Relaxed structures: F-43m CdS(110) on Pca21 PtGeSe(010)

3 cells of CdS(110) on 2 of PtGeSe(010), with [001] along [001]; the film is strained by +2.5% and −2.9% in the plane and −0.3% along its normal. The learned potential PET-MAD placed the film on the substrate, for up to three pairs of terminations. DFT then relaxed up to 6 Å on each side of the interface, with the rest of the substrate held and the rest of the film rigid, and the same atoms of each slab alone.

The interface (33 Cd, 32 Ge, 32 Pt, 33 S and 32 Se atoms), relaxed in r2SCAN+rVV10:
162
Lattice="6.0099 0 0 0 12.0748 0 0 0 60.48" pbc="T T F"
Se 0.707 3.715 7.535
Se 3.711 5.343 7.537
Se 0.707 9.752 7.535
Se 3.711 11.38 7.537
Pt 2.983 3.028 8.415
Pt 5.991 6.031 8.413
Pt 2.983 9.065 8.415
Pt 5.991 12.068 8.413
Ge 2.283 0.704 8.949
Ge 5.288 2.317 8.949
Ge 2.283 6.742 8.949
Ge 5.288 8.354 8.949
Ge 2.249 3.743 10.594
Ge 5.253 5.313 10.591
Ge 2.249 9.781 10.594
Ge 5.253 11.35 10.591
Pt 6.002 3.059 11.247
Pt 2.996 5.999 11.247
Pt 6.002 9.096 11.247
Pt 2.996 12.037 11.247
Se 0.676 0.713 11.992
Se 3.685 2.306 11.993
Se 0.676 6.75 11.992
Se 3.685 8.344 11.993
Se 0.693 3.721 13.669
Se 3.698 5.335 13.669
Se 0.693 9.759 13.669
Se 3.698 11.372 13.669
Pt 0.022 0.053 14.421
Pt 3.027 2.965 14.421
Pt 0.022 6.091 14.421
Pt 3.027 9.003 14.421
Ge 2.297 0.715 15.122
Ge 5.302 2.304 15.122
Ge 2.297 6.752 15.122
Ge 5.302 8.341 15.122
Ge 2.297 3.734 16.646
Ge 5.302 5.322 16.646
Ge 2.297 9.771 16.646
Ge 5.302 11.36 16.646
Pt 0.022 3.072 17.347
Pt 3.027 5.984 17.347
Pt 0.022 9.109 17.347
Pt 3.027 12.021 17.347
Se 0.693 0.702 18.099
Se 3.698 2.316 18.099
Se 0.693 6.74 18.099
Se 3.698 8.354 18.099
Se 0.693 3.721 19.762
Se 3.698 5.335 19.762
Se 0.693 9.759 19.762
Se 3.698 11.372 19.762
Pt 0.022 0.053 20.513
Pt 3.027 2.965 20.513
Pt 0.022 6.091 20.513
Pt 3.027 9.003 20.513
Ge 2.297 0.715 21.214
Ge 5.302 2.304 21.214
Ge 2.297 6.752 21.214
Ge 5.302 8.341 21.214
Ge 2.297 3.734 22.739
Ge 5.302 5.322 22.739
Ge 2.297 9.771 22.739
Ge 5.302 11.36 22.739
Pt 0.022 3.072 23.44
Pt 3.027 5.984 23.44
Pt 0.022 9.109 23.44
Pt 3.027 12.021 23.44
Se 0.693 0.702 24.191
Se 3.698 2.316 24.191
Se 0.693 6.74 24.191
Se 3.698 8.354 24.191
Se 0.703 3.731 25.83
Se 3.706 5.356 25.86
Se 0.689 9.764 25.864
Se 3.71 11.352 25.877
Pt 0.034 0.034 26.621
Pt 3.017 2.988 26.553
Pt 0.024 6.105 26.602
Pt 3.028 9.005 26.684
Ge 5.266 2.28 27.173
Ge 2.307 0.719 27.293
Ge 2.292 6.768 27.329
Ge 5.313 8.342 27.332
Ge 2.325 3.783 28.769
Ge 5.354 5.35 28.835
Ge 5.368 11.415 28.918
Ge 2.256 9.878 28.952
Pt 0.091 3.07 29.341
Pt 3.082 0.032 29.543
Pt 3.066 5.964 29.55
Pt 0.045 9.141 29.562
Se 3.833 2.333 29.97
Se 3.787 8.32 30.246
Se 0.811 0.818 30.317
Se 0.749 6.758 30.343
Cd 5.91 10.413 31.954
S 3.676 4.687 32.133
S 3.823 12.027 32.119
Cd 4.87 2.316 32.463
S 3.917 8.509 32.508
Cd 5.38 6.375 32.628
Cd 2.322 0.333 34.098
S 0.74 2.382 34.142
Cd 2.304 4.403 34.197
S 0.731 10.483 34.334
Cd 2.173 8.471 34.376
S 0.825 6.394 34.589
S 3.704 0.445 36.271
Cd 5.367 2.369 36.289
S 3.734 4.322 36.313
S 3.765 8.467 36.348
Cd 5.235 10.524 36.36
Cd 5.149 6.378 36.464
Cd 2.282 0.386 38.394
S 0.747 2.4 38.393
Cd 2.282 4.411 38.394
S 0.747 6.424 38.393
Cd 2.282 8.436 38.394
S 0.747 10.449 38.393
S 3.752 0.387 40.458
Cd 5.287 2.399 40.459
S 3.752 4.412 40.458
Cd 5.287 6.424 40.459
S 3.752 8.437 40.458
Cd 5.287 10.449 40.459
Cd 2.282 0.386 42.525
S 0.747 2.4 42.524
Cd 2.282 4.411 42.525
S 0.747 6.424 42.524
Cd 2.282 8.436 42.525
S 0.747 10.449 42.524
S 3.752 0.387 44.589
Cd 5.287 2.399 44.59
S 3.752 4.412 44.589
Cd 5.287 6.424 44.59
S 3.752 8.437 44.589
Cd 5.287 10.449 44.59
Cd 2.282 0.386 46.656
S 0.747 2.4 46.655
Cd 2.282 4.411 46.656
S 0.747 6.424 46.655
Cd 2.282 8.436 46.656
S 0.747 10.449 46.655
Cd 5.238 2.413 48.655
Cd 5.238 6.438 48.655
Cd 5.238 10.463 48.655
S 3.705 0.402 48.754
S 3.705 4.427 48.754
S 3.705 8.452 48.754
S 0.731 2.428 50.709
S 0.731 6.453 50.709
S 0.731 10.478 50.709
Cd 2.257 0.415 50.901
Cd 2.257 4.44 50.901
Cd 2.257 8.465 50.901
Cd 4.85 2.431 52.303
Cd 4.85 6.456 52.303
Cd 4.85 10.481 52.303
S 3.633 0.418 52.986
S 3.633 4.443 52.986
S 3.633 8.468 52.986

The strained slab of F-43m CdS(110) alone (33 Cd and 33 S atoms), relaxed in r2SCAN+rVV10:
66
Lattice="6.0099 0 0 0 12.0748 0 0 0 34.56" pbc="T T F"
S 3.678 0.383 6.817
S 3.679 4.408 6.817
S 3.679 8.433 6.818
Cd 4.899 2.396 7.494
Cd 4.899 6.421 7.495
Cd 4.899 10.447 7.495
Cd 2.306 0.382 8.905
Cd 2.306 4.407 8.905
Cd 2.306 8.431 8.905
S 0.777 2.394 9.092
S 0.776 6.419 9.093
S 0.777 10.444 9.092
S 3.752 0.375 11.052
Cd 5.286 2.386 11.147
S 3.753 4.399 11.052
Cd 5.285 6.412 11.147
S 3.753 8.425 11.052
Cd 5.286 10.437 11.147
S 0.793 2.381 13.15
S 0.793 6.406 13.15
S 0.793 10.431 13.15
Cd 2.328 0.368 13.15
Cd 2.328 4.393 13.15
Cd 2.328 8.418 13.15
S 3.798 0.369 15.215
Cd 5.333 2.38 15.216
S 3.798 4.394 15.215
Cd 5.333 6.405 15.216
S 3.798 8.418 15.215
Cd 5.333 10.43 15.216
Cd 2.328 0.368 17.281
S 0.793 2.381 17.28
Cd 2.328 4.393 17.281
S 0.793 6.406 17.28
Cd 2.328 8.418 17.281
S 0.793 10.431 17.28
S 3.798 0.369 19.346
Cd 5.333 2.38 19.347
S 3.798 4.394 19.346
Cd 5.333 6.405 19.347
S 3.798 8.418 19.346
Cd 5.333 10.43 19.347
Cd 2.328 0.368 21.412
S 0.793 2.381 21.411
Cd 2.328 4.393 21.412
S 0.793 6.406 21.411
Cd 2.328 8.418 21.412
S 0.793 10.431 21.411
Cd 5.284 2.395 23.412
Cd 5.284 6.42 23.412
Cd 5.284 10.444 23.412
S 3.751 0.383 23.511
S 3.751 4.408 23.511
S 3.751 8.433 23.511
S 0.777 2.409 25.466
S 0.777 6.434 25.466
S 0.777 10.459 25.466
Cd 2.303 0.396 25.658
Cd 2.303 4.421 25.658
Cd 2.303 8.446 25.658
Cd 4.896 2.413 27.06
Cd 4.896 6.438 27.06
Cd 4.896 10.463 27.06
S 3.679 0.399 27.743
S 3.679 4.424 27.743
S 3.679 8.449 27.743
